Relaxed structures: amorphous SiO2/HfO2 with an oxide layer of 50% Mg and 50% Pm

Each slab has the added oxide between SiO2 below and HfO2 above. Learned potentials melted, quenched and relaxed it. DFT then relaxed only its middle, for up to 12 steps.

A slab (Hf24Mg4O106Pm4Si24), relaxed in r2SCAN:
162
Lattice="10.5 0 0 0 10.5 0 0 0 30" pbc="T T F"
O 4.485 0.013 5.392
O 4.401 7.62 5.454
O 4.502 2.638 5.938
O 2.312 8.982 6.032
Si 3.951 9.093 5.99
O 3.802 5.15 6.134
Si 5.057 1.201 6.389
O 6.688 1.162 6.554
Si 4.222 6.594 6.735
O 2.048 3.235 6.766
Si 3.596 3.694 6.782
O 0.42 6.954 7.168
Si 1.615 8.083 7.241
O 8.996 0.065 7.441
O 10.227 4.294 7.391
O 5.656 6.439 7.477
O 4.698 9.013 7.454
O 2.917 7.122 7.65
O 8.428 6.353 7.667
Si 7.608 0.792 7.87
O 4.47 0.941 7.906
Si 0.862 3.185 7.866
Si 9.959 5.845 7.908
O 0.477 1.61 8.049
O 0.916 9.347 8.042
Si 10.395 0.1 8.303
O 4.059 3.789 8.33
Si 6.963 6.134 8.369
Si 5.059 10.08 8.602
O 8.03 2.126 8.741
O 6.933 4.547 8.66
O 6.671 10.283 8.769
O 1.39 3.783 9.293
O 10.18 6.174 9.473
Si 7.735 3.463 9.607
Si 3.135 3.763 9.689
O 10 0.032 9.886
O 6.441 6.463 9.946
O 4.358 9.602 9.971
O 9.214 3.92 10.124
O 4.091 4.877 10.492
O 3.24 2.415 10.558
O 2.327 7.922 10.614
Si 9.998 5.215 10.748
O 6.586 3.624 10.819
Si 5.71 5.119 10.824
O 8.074 9.136 10.967
Si 3.137 9.303 11.006
O 2.218 0.113 11.204
Si 8.962 10.452 11.177
O 1.032 5.465 11.418
O 8.403 1.411 11.555
Si 2.349 1.671 11.725
Si 1.605 6.981 11.767
O 9.035 5.694 11.938
O 1.053 2.501 12.1
Pm 6.572 8.119 12.156
O 5.901 5.728 12.262
O 0.479 7.949 12.37
O 3.866 8.945 12.419
Mg 6.943 2.241 12.547
O 6.17 0.121 12.617
O 9.703 10.133 12.682
O 2.67 6.679 12.939
O 3.342 1.597 13.067
Mg 1.411 4.07 13.384
O 8.45 3.604 13.549
Si 8.997 5.126 13.505
Si 0.128 9.062 13.489
O 5.524 3.053 13.633
Si 3.611 7.821 13.626
Si 3.999 2.803 14.038
O 5.071 7.342 13.953
Pm 9.763 1.621 14.112
O 3.27 4.24 14.09
O 10.488 5.267 14.139
O 1.21 10.109 14.127
Si 6.534 10.432 14.146
O 7.935 6.175 14.168
O 7.339 9.018 14.278
Pm 5.818 5.259 14.574
Mg 3.136 0.242 14.704
O 1.165 2.588 14.73
O 7.296 1.231 14.784
O 10.086 8.254 14.816
O 3 8.461 14.946
O 5.215 10.404 15.149
O 3.866 2.135 15.522
Hf 8.018 7.658 15.742
Mg 0.357 6.296 15.869
O 9.8 0.327 16.034
O 6.227 6.928 16.13
Hf 0.884 9.547 16.265
Hf 5.937 1.549 16.488
Hf 1.895 3.114 16.481
O 2.68 10.365 16.596
Pm 4.657 8.693 16.655
O 9.104 6.272 16.82
O 5.89 3.566 16.861
O 1.278 4.93 16.989
O 10.498 2.702 17.125
O 1.111 7.714 17.052
O 7.894 8.514 17.526
O 7.565 1.212 17.594
O 5.245 0.251 17.892
O 2.677 2.217 18.03
Hf 9.537 1.058 18.05
O 0.649 10.292 18.122
Hf 10.166 4.334 18.391
O 3.468 8.534 18.551
Hf 6.169 4.199 18.726
Hf 8.206 6.898 18.68
Hf 2.562 0.461 18.783
O 8.144 4.786 18.78
O 6.154 6.315 18.781
Hf 1.683 7.37 18.948
O 10.307 6.269 19.278
O 9.467 2.666 19.376
Hf 6.683 0.369 19.532
O 3.165 6.103 19.552
O 8.688 0.048 19.72
O 6.471 2.426 19.709
O 1.093 4.065 19.812
O 4.488 3.885 19.908
Hf 4.825 7.476 19.956
O 0.886 8.586 20.178
O 6.247 8.946 20.178
O 1.117 1.086 20.272
O 3.712 0.829 20.391
O 8.696 7.747 20.507
Hf 2.734 4.637 20.959
Hf 0.01 2.759 21.129
O 3.567 8.189 21.202
Hf 10.026 9.783 21.348
Hf 5.309 2.757 21.497
Hf 10.096 6.406 21.498
O 5.91 6.616 21.479
O 6.134 0.739 21.617
O 1.589 6.109 21.762
Hf 2.493 1.018 21.997
O 9.682 4.443 22.043
O 9.641 1.275 22.14
Hf 7.355 8.061 22.078
O 1.74 2.946 22.169
O 7.162 3.15 22.335
O 4.374 4.57 22.271
O 1.207 10.073 22.301
O 0.121 7.984 22.549
Hf 2.212 8.142 22.552
O 8.297 9.74 22.696
O 4.209 1.76 22.821
O 8.418 6.483 22.785
Hf 5.248 10.325 23.234
Hf 7.93 1.399 23.255
Hf 5.016 6.283 23.294
O 3.329 9.874 23.253
O 5.814 8.354 23.405
Hf 8.055 4.526 23.47
O 3.262 7.014 23.797
O 6.401 5.284 24.268
O 6.488 0.707 24.425
O 8.653 2.87 24.374

A slab (Hf24Mg4O106Pm4Si24), relaxed in r2SCAN:
162
Lattice="10.5 0 0 0 10.5 0 0 0 29" pbc="T T F"
O 0.985 2.749 5.363
O 1.237 5.369 5.49
O 4.037 5.784 5.561
O 2.121 0.061 5.737
O 10.129 0.573 5.738
O 2.299 7.861 5.715
O 9.185 4.072 5.946
O 6.572 4.59 6.049
Si 2.515 6.272 6.038
O 8.583 8.67 6.042
Si 1.067 1.28 6.072
O 7.373 2.01 6.125
Si 0.334 4.105 6.06
O 6.233 7.219 6.109
Si 5.492 5.781 6.375
Si 7.741 3.559 6.577
Si 1.964 9.177 6.612
O 6.373 9.893 6.582
Si 7.108 8.425 6.741
Si 9.562 9.841 6.65
Si 7.122 0.737 7.14
O 0.416 9.106 7.162
O 1.441 1.63 7.641
O 8.574 0.166 7.667
O 0.587 4.054 7.661
O 2.531 6.176 7.655
O 5.068 5.57 7.935
O 2.905 9.26 7.938
O 7.752 3.458 8.232
O 3.155 3.699 8.206
O 7.347 8.009 8.301
O 6.284 1.317 8.397
Si 1.657 3.068 8.377
Si 3.575 5.255 8.49
Si 7.114 2.428 9.378
Si 2.369 9.163 9.472
O 0.843 8.668 9.806
Si 7.232 7.945 9.877
O 1.387 3.13 9.982
O 3.634 5.503 10.056
O 8.246 1.477 10.193
O 3.294 8.084 10.194
O 8.034 6.612 10.299
O 2.595 0.01 10.401
O 5.717 7.868 10.407
O 7.845 9.327 10.363
O 6.421 3.271 10.503
O 10.245 5.074 10.652
Si 8.395 0.146 11.079
Si 0.868 4.063 11.199
Si 9.149 6.07 11.337
Si 4.435 8.072 11.324
Si 0.221 8.794 11.318
O 9.94 10.22 11.398
Si 3.553 5.363 11.645
O 9.949 7.449 11.801
O 1.992 5.014 11.946
Mg 6.528 4.403 12.048
Si 2.6 10.19 12.001
O 4.533 4.292 12.265
O 4.045 6.825 12.311
O 4.057 9.397 12.335
O 0.366 3.01 12.358
O 8.376 5.17 12.416
O 1.473 9.054 12.359
O 7.653 0.238 12.532
O 2.272 0.994 12.863
O 6.505 8.228 12.862
Si 1.311 2.198 13.493
Si 7.386 9.411 13.511
Mg 4.375 3.279 13.901
O 2.349 3.22 14.113
O 6.559 4.2 14.056
Mg 4.96 8.389 14.126
Pm 8.902 3.552 14.177
O 8.79 8.955 14.2
O 0.164 1.66 14.493
O 6.263 9.994 14.648
O 10.256 5.138 14.677
O 4.871 1.682 14.857
Mg 9.332 6.881 15.014
Pm 1.989 5.396 15.192
O 7.607 1.775 15.34
Si 6.202 0.961 15.369
O 4.382 7.066 15.424
Pm 10.342 9.986 15.428
O 4.095 4.415 15.48
O 0.582 7.735 15.53
Hf 5.846 5.38 15.568
O 7.447 6.727 15.624
Pm 3.892 2.474 16.939
O 6 0.895 17.029
O 6.209 3.73 16.98
O 1.904 3.751 17.029
O 1.996 1.022 17.131
O 9.321 3.52 17.115
O 9.462 0.956 17.223
O 9.251 8.842 17.161
O 2.29 6.302 17.299
O 5.814 8.718 17.281
O 2.384 8.835 17.26
O 9.419 6.334 17.358
Hf 7.682 2.348 17.516
O 5.745 6.215 17.493
Hf 7.547 7.544 17.563
Hf 0.61 7.613 17.603
Hf 4.056 7.611 17.575
Hf 0.513 2.369 17.678
O 4.056 3.859 18.77
Hf 2.303 4.937 18.824
Hf 9.331 4.951 18.81
Hf 5.775 10.156 18.784
Hf 9.278 10.16 18.831
Hf 2.364 10.263 18.761
Hf 5.843 4.8 18.878
O 0.547 9.115 18.981
O 4.077 1.055 19.1
O 7.624 3.747 19.064
O 0.525 3.791 19.137
O 4.079 9.05 19.07
O 7.562 9.058 19.057
O 7.576 1.102 19.164
O 7.595 6.304 19.234
O 0.563 1.125 19.297
O 0.605 6.327 19.273
O 3.968 6.356 19.27
O 2.306 5.193 20.92
O 5.816 5.198 20.916
O 9.313 5.197 20.923
O 2.308 10.441 20.919
O 5.817 10.445 20.916
O 9.318 10.444 20.912
O 2.311 2.466 21.119
O 5.814 2.469 21.109
O 9.312 2.472 21.11
O 2.321 7.718 21.115
O 5.82 7.721 21.107
O 9.323 7.719 21.115
Hf 0.56 1.351 21.402
Hf 4.064 1.354 21.404
Hf 7.565 1.353 21.398
Hf 0.57 6.602 21.409
Hf 4.07 6.605 21.402
Hf 7.57 6.604 21.403
Hf 2.312 3.937 22.504
Hf 5.815 3.939 22.498
Hf 9.312 3.938 22.504
Hf 2.321 9.187 22.504
Hf 5.823 9.187 22.499
Hf 9.323 9.19 22.499
O 0.558 2.785 22.93
O 4.066 2.789 22.929
O 7.562 2.788 22.926
O 0.564 5.226 22.881
O 4.062 5.229 22.87
O 7.561 5.23 22.876
O 0.575 8.034 22.936
O 4.076 8.037 22.93
O 7.569 8.037 22.928
O 0.564 10.476 22.873
O 4.066 10.478 22.872
O 7.574 10.478 22.867

A slab (Hf24Mg4O106Pm4Si24), relaxed in r2SCAN:
162
Lattice="10.5 0 0 0 10.5 0 0 0 29" pbc="T T F"
O 5.09 1.649 5.403
O 2.459 2.173 5.419
O 3.092 10.142 5.386
O 7.808 2.2 5.668
O 2.63 7.328 5.693
Si 3.602 1.123 5.888
O 6.095 4.151 5.93
O 10.441 2.784 5.983
O 9.418 0.23 6.146
Si 6.279 2.517 6.12
O 2.141 4.635 6.076
O 0.182 6.115 6.138
Si 3.26 8.761 6.236
Si 1.507 3.139 6.315
Si 9.194 1.832 6.444
Si 1.749 6.162 6.469
O 4.846 8.746 6.459
O 8.343 5.433 6.575
O 9.32 8.074 6.703
Si 6.777 5.261 6.92
O 6.265 6.781 6.875
O 7.219 9.412 6.998
Si 9.443 6.507 7.074
Si 8.832 9.543 7.099
Si 6.088 8.315 7.365
O 3.617 1.126 7.519
O 6.202 2.205 7.719
O 2.619 8.9 7.714
O 1.699 2.822 7.91
O 8.988 1.961 8.069
O 1.749 6.509 8.076
O 6.53 4.688 8.42
Si 3.077 2.262 8.546
O 4.138 3.494 8.646
O 9.324 9.931 8.598
O 9.465 6.393 8.706
Si 5.746 3.326 8.797
Si 2.61 7.685 8.788
O 5.972 8.357 8.998
O 3.969 6.852 9.102
Si 9.238 0.965 9.336
O 2.967 1.542 9.963
O 1.39 7.737 9.993
O 0.08 1.491 10.057
Si 10.287 7.017 10.14
Si 4.991 7.654 10.084
Mg 7.931 9.188 10.12
O 6.106 2.689 10.209
O 8.115 0.621 10.451
O 9.293 8.103 10.726
O 4.114 8.818 10.761
O 6.026 6.852 10.953
O 10.456 5.889 11.351
Si 3.042 1.826 11.547
Si 0.151 1.881 11.663
Si 5.708 2.942 11.761
O 4.088 2.975 11.941
O 1.631 2.401 12.029
O 9.582 3.055 12.005
O 6.125 4.479 11.954
O 3.439 0.456 12.268
Si 3.807 9.365 12.308
Mg 8.268 1.398 12.422
Si 5.819 6.006 12.361
O 10.206 0.547 12.467
O 6.305 1.724 12.615
O 4.303 6.205 12.797
O 2.451 8.659 12.785
Pm 2.068 6.365 12.947
Hf 9.299 5.048 12.99
O 7.114 6.513 13.216
O 5.144 9.193 13.154
Mg 0.678 9.466 13.299
O 7.859 3.855 13.602
O 0.401 7.596 13.94
O 0.415 4.807 14.034
O 8.104 1.298 14.478
Pm 5.903 0.224 14.569
Si 7.613 2.833 14.799
O 0.803 10.44 15.044
O 1.942 2.448 15.147
O 8.921 6.148 15.06
Hf 7.247 7.239 15.132
O 7.538 9.183 15.058
O 6.055 2.712 15.291
O 2.486 6.354 15.444
O 3.565 0.396 15.465
Si 1.985 0.881 15.564
Mg 0.241 3.377 15.579
Hf 0.373 6.571 15.612
O 5.495 6.515 15.665
O 8.677 3.448 15.869
Pm 4.011 3.011 16.158
Pm 9.28 10.212 16.405
Hf 3.94 6.838 16.792
O 0.592 4.815 16.906
O 0.01 8.087 16.865
O 5.06 8.835 17.014
O 10.143 1.844 17.089
O 1.976 0.928 17.231
O 7.684 7.654 17.311
O 7.541 1.21 17.456
O 4.386 4.721 17.532
O 2.574 8.348 17.496
O 4.652 1.516 17.701
O 7.58 4.995 17.738
Hf 3.55 10.133 17.734
Hf 8.474 2.956 17.776
Si 8.269 6.427 18.204
O 10.169 10.075 18.58
Hf 0.899 8.358 18.703
Hf 0.685 1.349 18.813
O 9.746 6.369 18.772
O 4.829 6.793 18.752
Hf 6.061 8.436 18.802
Hf 6.144 1.099 18.933
Hf 0.78 4.759 18.897
Hf 5.808 5.003 18.903
O 9.832 3.201 19.189
O 1.931 3.092 19.282
O 6.819 3.072 19.259
O 1.803 6.499 19.32
O 4.803 9.991 19.275
O 2.071 10.099 19.347
O 7.311 9.954 19.387
O 7.204 6.621 19.462
O 0.754 1.32 21.01
O 6.003 1.315 21.022
O 0.749 4.815 21.011
O 5.999 4.809 21.024
O 0.751 8.317 21.012
O 6 8.306 21.023
O 3.283 1.314 21.206
O 8.531 1.312 21.216
O 3.279 4.819 21.208
O 8.526 4.81 21.224
O 3.28 8.317 21.208
O 8.529 8.312 21.219
Hf 2.165 3.066 21.489
Hf 7.414 3.06 21.511
Hf 2.164 6.567 21.492
Hf 7.414 6.561 21.51
Hf 2.166 10.066 21.492
Hf 7.418 10.062 21.506
Hf 4.749 1.313 22.603
Hf 10.007 1.313 22.601
Hf 4.747 4.814 22.604
Hf 10.006 4.811 22.603
Hf 4.748 8.313 22.604
Hf 10.004 8.313 22.602
O 0.802 3.066 22.968
O 3.602 3.065 23.019
O 6.044 3.06 22.983
O 8.859 3.06 23.036
O 0.8 6.564 22.969
O 3.602 6.567 23.024
O 6.045 6.558 22.983
O 8.86 6.564 23.032
O 0.8 10.068 22.967
O 3.601 10.065 23.026
O 6.044 10.062 22.973
O 8.858 10.064 23.032

A slab (Hf24Mg4O106Pm4Si24), relaxed in r2SCAN:
162
Lattice="10.5 0 0 0 10.5 0 0 0 29" pbc="T T F"
O 4.387 8.602 5.436
O 2.157 7.042 5.576
O 7.006 9.18 5.601
O 1.742 9.541 5.654
O 4.971 0.527 5.846
O 9.665 8.575 5.863
Si 2.89 8.423 6.011
Si 5.517 9.542 6.153
O 5.868 2.868 6.29
O 2.182 4.626 6.315
O 10.315 5.756 6.256
O 10.125 0.453 6.383
O 7.888 6.806 6.359
Si 8.16 8.385 6.435
O 8.047 4.34 6.46
Si 0.329 9.527 6.473
O 3.144 2.26 6.599
Si 1.388 6 6.553
Si 4.702 1.822 6.757
O 0.4 2.81 6.774
Si 8.85 5.644 6.924
Si 1.938 3.24 7.078
Si 7.188 3.207 7.182
O 8.286 2.009 7.338
Si 9.874 1.693 7.355
O 3.113 8.473 7.628
O 5.635 9.435 7.766
O 8.072 8.752 8.029
O 0.643 9.047 8.011
O 1.496 6.551 8.085
O 4.987 1.571 8.35
O 8.966 5.626 8.548
Si 1.843 8.073 8.552
O 1.97 3.516 8.663
O 6.578 3.609 8.652
O 10.328 1.296 8.84
Si 6.776 9.222 8.893
Si 5.352 2.844 9.393
O 4.246 4.031 9.577
O 6.27 7.921 9.7
O 2.348 8.027 10.026
O 6.942 10.368 10.013
Si 2.695 4.003 10.052
Si 9.164 5.607 10.152
Si 0.009 0.585 10.309
O 10.38 6.647 10.646
O 9.398 9.937 10.635
O 1.47 10.394 10.627
O 9.4 4.13 10.668
O 5.793 2.279 10.817
O 2.193 5.399 10.806
O 7.805 6.149 10.844
Si 6.719 7.299 11.125
Si 2.428 9.189 11.143
O 2.589 2.813 11.156
Si 7.932 10.018 11.336
O 10.249 1.61 11.541
Mg 5.361 0.54 11.638
Si 1.184 6.454 11.567
O 3.909 9.526 11.566
Pm 7.878 3.071 11.886
O 7.504 8.559 11.895
O 5.461 6.832 11.96
O 1.728 8.068 12.249
O 7.465 0.684 12.318
Si 2.904 2.591 12.741
O 3.988 1.313 12.91
O 6.97 4.622 13.126
O 0.813 5.962 13.063
Si 0.048 1.55 13.174
O 1.592 1.905 13.408
Pm 4.19 7.725 13.443
O 9.564 2.753 13.649
O 3.38 3.824 13.56
O 10.285 0.097 13.869
Mg 0.983 9.052 14.046
O 5.286 9.857 14.006
Si 3.955 0.332 14.266
O 2.768 9.747 14.302
Si 1.339 6.08 14.614
O 2.947 6.211 14.771
Hf 6.646 5.219 14.863
O 5.907 7.195 14.939
O 7.539 3.12 15.344
O 0.831 4.72 15.301
O 8.439 8.942 15.348
Mg 3.21 4.212 15.428
O 0.811 7.473 15.366
O 4.278 1.297 15.508
Hf 9.514 3.716 15.493
Hf 6.568 9.194 15.475
O 8.46 5.569 15.683
Mg 9.526 0.106 15.792
O 5.174 4.184 15.831
O 10.489 1.885 16.041
Hf 5.959 2.306 16.188
O 6.925 0.454 16.458
Pm 8.634 7.444 17.188
O 10.42 9.236 17.197
O 2.591 3.428 17.308
O 6.356 8.347 17.305
O 3.196 8.885 17.386
O 9.913 3.86 17.511
Hf 1.419 7.784 17.491
Hf 0.799 2.362 17.794
O 6.556 2.701 17.995
O 2.777 6.344 18.015
Hf 4.653 7.505 17.972
O 0.009 6.568 18.23
O 9.475 1.189 18.48
O 5.116 5.649 18.455
O 4.779 0.655 18.722
O 7.958 5.799 18.677
O 1.588 0.769 18.764
Pm 6.987 0.51 18.902
Hf 3.144 4.517 18.894
Hf 6.551 4.352 19.113
Hf 9.744 4.926 19.146
Hf 10.236 10.024 19.093
Hf 3.239 10.137 19.079
O 8.48 9.05 19.349
O 1.223 3.752 19.5
O 1.399 8.701 19.455
O 4.614 8.511 19.602
O 4.702 3.497 19.652
O 8.346 3.496 19.703
O 3.065 4.733 21.216
O 6.567 4.73 21.215
O 10.064 4.732 21.214
O 3.071 9.978 21.211
O 6.566 9.982 21.213
O 10.072 9.983 21.21
O 3.068 2.205 21.402
O 6.563 2.204 21.406
O 10.065 2.207 21.408
O 3.066 7.453 21.412
O 6.57 7.452 21.403
O 10.062 7.456 21.409
Hf 1.316 3.322 21.694
Hf 4.814 3.324 21.697
Hf 8.314 3.322 21.697
Hf 1.315 8.569 21.694
Hf 4.818 8.57 21.695
Hf 8.315 8.572 21.694
Hf 3.068 0.734 22.793
Hf 6.564 0.736 22.797
Hf 10.067 0.734 22.795
Hf 3.062 5.984 22.802
Hf 6.566 5.986 22.799
Hf 10.061 5.984 22.8
O 1.319 1.88 23.218
O 4.813 1.885 23.224
O 8.313 1.885 23.224
O 1.313 4.688 23.17
O 4.812 4.692 23.171
O 8.313 4.692 23.17
O 1.309 7.131 23.224
O 4.818 7.133 23.222
O 8.311 7.136 23.229
O 1.32 9.938 23.166
O 4.819 9.941 23.168
O 8.319 9.945 23.162

A slab (Hf24Mg4O106Pm4Si24), relaxed in r2SCAN:
162
Lattice="10.5 0 0 0 10.5 0 0 0 28" pbc="T T F"
O 1.002 2.716 5.015
O 2.278 7.878 5.037
O 2.104 0.169 5.077
O 9.487 4.816 5.132
O 1.642 5.239 5.143
O 3.65 2.209 5.28
O 10.461 9.365 5.339
Si 2.14 1.703 5.63
Si 0.465 4.179 5.557
Si 1.547 9.244 5.619
O 4.192 6.049 5.722
Si 2.596 6.413 5.742
O 9.032 7.354 5.723
O 7.857 9.764 5.685
O 6.905 5.936 5.78
O 5.622 3.816 5.879
Si 8.516 5.862 5.993
O 6.033 1.217 6.052
Si 4.952 2.414 6.227
Si 9.152 8.893 6.151
Si 5.515 5.344 6.395
Si 6.982 0.121 6.754
O 0.287 3.91 7.147
O 1.738 9.137 7.222
O 2.01 1.713 7.266
O 2.138 6.531 7.297
O 8.753 5.523 7.557
O 6.092 9.52 7.584
O 8.085 0.843 7.737
O 4.447 2.524 7.778
O 9.304 9.105 7.786
O 5.449 5.414 8.031
O 3.814 0.083 8.146
Si 2.284 7.912 8.119
Si 9.769 4.477 8.247
Si 3.244 1.565 8.308
O 3.886 8.082 8.368
Si 4.805 9.402 8.555
Si 8.934 10.358 8.765
O 8.803 3.361 8.93
O 0.076 5.225 9.402
O 1.437 7.802 9.412
O 10.25 0.41 9.6
Si 5.413 5.398 9.645
O 2.918 1.88 9.845
O 7.872 10.088 9.985
O 5.202 9.404 10.123
O 6.702 4.558 10.234
Si 8.005 3.566 10.315
O 4.002 4.913 10.308
O 5.702 6.838 10.334
O 7.449 2.153 10.792
Si 10.332 5.468 10.966
Si 4.991 8.134 11.126
Si 0.057 0.215 11.23
Mg 1.571 7.879 11.203
Si 7.723 0.609 11.257
O 9.082 4.347 11.335
Si 2.748 1.793 11.434
O 1.426 5.451 11.516
Si 3.023 4.877 11.627
O 9.764 6.834 11.584
O 3.47 7.925 11.566
O 0.402 9.284 11.745
O 1.248 1.218 11.753
O 9.169 0.612 11.988
O 2.764 3.299 12.047
O 6.518 0.14 12.2
O 3.86 0.972 12.28
Pm 7.663 6.495 12.465
O 5.822 8.075 12.512
O 3.538 5.603 12.967
Si 5.314 0.848 13.113
Mg 9.995 8.786 13.312
O 5.945 2.246 13.516
Mg 3.895 7.521 13.541
O 8.183 8.302 13.486
O 2.308 8.935 14.174
O 5.012 10.184 14.244
O 8.329 5.52 14.405
O 0.344 7.065 14.516
Hf 6.644 8.878 14.545
O 10.405 10.158 14.535
O 0.331 2.955 14.66
Pm 2.088 4.555 14.671
Pm 1.776 0.746 14.826
O 5.412 7.147 14.833
O 3.886 3.26 15.101
Pm 7.07 3.047 15.245
Si 1.618 7.868 15.163
O 7.529 0.093 15.292
O 2.824 6.773 15.41
Hf 9.317 6.262 15.942
O 8.589 8.23 16.192
Hf 9.275 10.281 16.184
Hf 10.285 3.077 16.544
O 0.974 8.536 16.502
O 5.929 4.613 16.567
O 0.489 5.152 16.563
O 6.07 8.641 16.632
O 0.443 1.098 16.726
O 5.799 1.705 16.73
O 1.968 3.169 16.712
O 8.562 4.341 16.749
Hf 4.734 6.819 16.694
O 8.552 1.855 16.84
O 3.154 0.69 16.863
Hf 4.327 3.217 16.975
Mg 4.746 10.113 16.979
O 3.559 5.242 17.37
O 3.663 8.362 17.527
O 8.489 6.542 17.974
Hf 7.437 8.341 18.098
Hf 7.147 1.227 18.214
Hf 1.888 1.475 18.212
Hf 1.86 4.698 18.246
Hf 7.204 4.949 18.158
O 8.473 10.048 18.187
Hf 1.869 8.369 18.28
O 5.941 6.611 18.503
O 3.271 2.976 18.73
O 0.493 3.129 18.711
O 1.081 6.583 18.728
O 5.911 10.165 18.689
O 6.46 3.132 18.786
O 1.07 10.115 18.789
O 7.21 1.349 20.351
O 1.963 1.353 20.363
O 1.966 4.85 20.37
O 7.213 4.856 20.354
O 1.964 8.345 20.363
O 7.212 8.347 20.358
O 4.684 1.341 20.552
O 9.939 1.351 20.553
O 4.689 4.844 20.56
O 9.94 4.848 20.557
O 4.687 8.342 20.558
O 9.938 8.349 20.551
Hf 5.8 3.093 20.835
Hf 0.558 6.599 20.849
Hf 5.806 6.594 20.846
Hf 0.555 10.098 20.843
Hf 5.801 10.094 20.841
Hf 0.557 3.099 20.852
Hf 3.219 1.34 21.948
Hf 8.466 1.348 21.937
Hf 8.467 4.848 21.94
Hf 3.219 8.34 21.949
Hf 8.47 8.348 21.94
Hf 3.222 4.841 21.953
O 1.927 3.093 22.327
O 7.175 3.1 22.303
O 1.927 6.6 22.325
O 7.177 6.599 22.319
O 1.928 10.098 22.315
O 7.175 10.104 22.309
O 4.371 3.088 22.371
O 9.615 3.097 22.373
O 4.371 6.59 22.376
O 9.617 6.6 22.367
O 4.37 10.09 22.373
O 9.616 10.098 22.366

A slab (Hf24Mg4O106Pm4Si24), relaxed in r2SCAN:
162
Lattice="10.5 0 0 0 10.5 0 0 0 29" pbc="T T F"
O 3.56 4.599 5.301
O 1.228 3.155 5.504
O 5.62 2.829 5.627
O 6.222 5.467 5.555
O 1.014 5.761 5.654
O 0.452 0.403 5.898
Si 5.069 4.354 5.947
O 6.392 0.08 6.012
Si 2.032 4.522 5.952
O 8.871 6.285 5.968
O 6.923 8.059 6.076
O 0.21 8.219 6.159
Si 7.275 6.494 6.31
Si 0.953 1.858 6.465
Si 10.4 6.647 6.455
Si 6.131 1.59 6.579
Si 10.399 9.663 6.831
Si 7.186 9.444 6.891
O 8.786 9.761 7.001
O 2.431 1.623 7.074
O 7.603 1.926 7.138
O 10.278 2.245 7.519
O 4.848 4.446 7.554
O 2.263 4.556 7.565
O 5.017 1.381 7.732
O 8.531 4.134 7.894
O 7.056 6.276 7.901
Si 8.781 2.547 8.026
O 0.083 6.417 8.065
Si 3.51 1.493 8.266
O 0.661 9.747 8.277
O 6.623 9.384 8.426
Si 3.548 4.322 8.523
Si 7.683 5.137 8.832
O 3.064 0.186 9.076
O 3.448 2.837 9.171
Si 1.592 10.128 9.537
O 8.726 2.221 9.606
Si 10.228 6.235 9.617
O 3.963 5.22 9.822
O 6.593 4.456 9.857
O 8.697 5.812 9.868
Si 6.883 9.821 10.014
O 0.546 0.703 10.142
O 0.63 5.076 10.315
O 10.395 7.61 10.418
O 8.446 10.366 10.371
O 5.727 0.318 10.497
Si 9.52 1.086 10.53
O 2.015 8.974 10.591
Si 5.248 4.908 10.806
O 6.787 8.389 10.76
Si 1.018 8.051 11.511
Mg 7.37 3.271 11.6
O 5.601 6.245 11.642
O 5.175 3.55 11.679
O 9.939 2.052 11.78
Si 0.878 5.244 11.929
O 1.753 6.649 12.037
Si 6.428 7.586 12.1
Pm 4.732 1.325 12.181
O 2.169 1.247 12.454
O 7.134 1.595 12.455
O 1.39 3.803 12.461
Si 0.887 2.226 12.636
O 10.049 5.648 12.749
O 0.344 8.93 12.652
O 7.897 7.194 12.774
O 7.673 4.503 12.978
O 5.647 8.513 13.162
Si 8.532 5.752 13.372
Si 7.408 0.981 13.928
Mg 9.26 8.504 13.888
O 0.254 1.827 14.079
O 8.368 10.215 14.137
O 5.803 0.659 14.322
Pm 1.333 10.203 14.448
O 8.786 6.206 14.904
O 7.867 2.207 14.961
Hf 5.304 9.1 15.06
O 0.248 8.371 15.239
O 3.333 2.174 15.269
O 4.323 7.492 15.415
O 3.442 10.033 15.377
O 0.969 3.822 15.675
Hf 9.786 2.4 15.84
Pm 5.739 3.174 15.76
O 6.004 5.346 15.945
Si 2.465 3.324 16.011
O 3.421 4.628 15.981
Pm 0.447 6.33 16.125
O 6.831 8.67 16.311
Mg 7.472 6.609 16.411
O 0.935 0.965 16.462
Hf 4.33 6.175 16.824
Hf 3.329 0.644 17.029
O 9.034 1.132 17.204
O 5.179 1.386 17.177
O 9.285 3.795 17.151
Mg 8.008 9.987 17.21
O 9.219 6.787 17.425
O 2.428 7.088 17.425
O 2.558 2.697 17.565
O 4.264 9.419 17.962
O 6.188 3.59 18.086
O 5.971 6.695 18.12
Hf 0.145 0.568 18.315
O 9.559 9.38 18.384
O 1.968 10.237 18.452
O 6.755 10.367 18.749
O 3.994 5.047 18.869
Hf 2.569 8.36 18.929
Hf 6.026 1.74 19.002
O 0.774 4.717 19.022
Hf 9.445 3.769 19.122
Hf 5.853 8.616 19.056
Hf 9.428 7.565 19.158
Hf 2.523 3.813 19.254
Hf 6.133 5.058 19.381
O 8.095 5.23 19.482
O 0.45 2.147 19.57
O 4.199 2.26 19.735
O 7.834 2.377 19.726
O 0.839 7.603 19.724
O 4.219 7.639 19.795
O 7.577 7.79 19.785
O 2.462 3.654 21.344
O 5.964 3.657 21.341
O 9.456 3.66 21.345
O 2.478 8.903 21.337
O 5.971 8.906 21.337
O 9.463 8.908 21.343
O 2.466 1.128 21.533
O 5.97 1.131 21.532
O 9.468 1.13 21.535
O 2.47 6.376 21.537
O 5.97 6.378 21.539
O 9.47 6.382 21.547
Hf 0.717 2.244 21.826
Hf 4.218 2.245 21.822
Hf 7.718 2.249 21.824
Hf 0.722 7.491 21.826
Hf 4.221 7.494 21.823
Hf 7.718 7.497 21.829
Hf 2.468 4.908 22.929
Hf 5.966 4.908 22.929
Hf 9.465 4.909 22.933
Hf 2.472 10.156 22.922
Hf 5.971 10.159 22.921
Hf 9.469 10.161 22.927
O 4.219 0.807 23.347
O 7.721 0.809 23.349
O 0.712 3.612 23.299
O 4.217 3.614 23.296
O 7.711 3.616 23.302
O 0.727 8.862 23.293
O 4.225 8.865 23.295
O 7.715 8.867 23.301
O 0.72 0.803 23.352
O 0.722 6.054 23.359
O 4.216 6.057 23.355
O 7.716 6.059 23.359
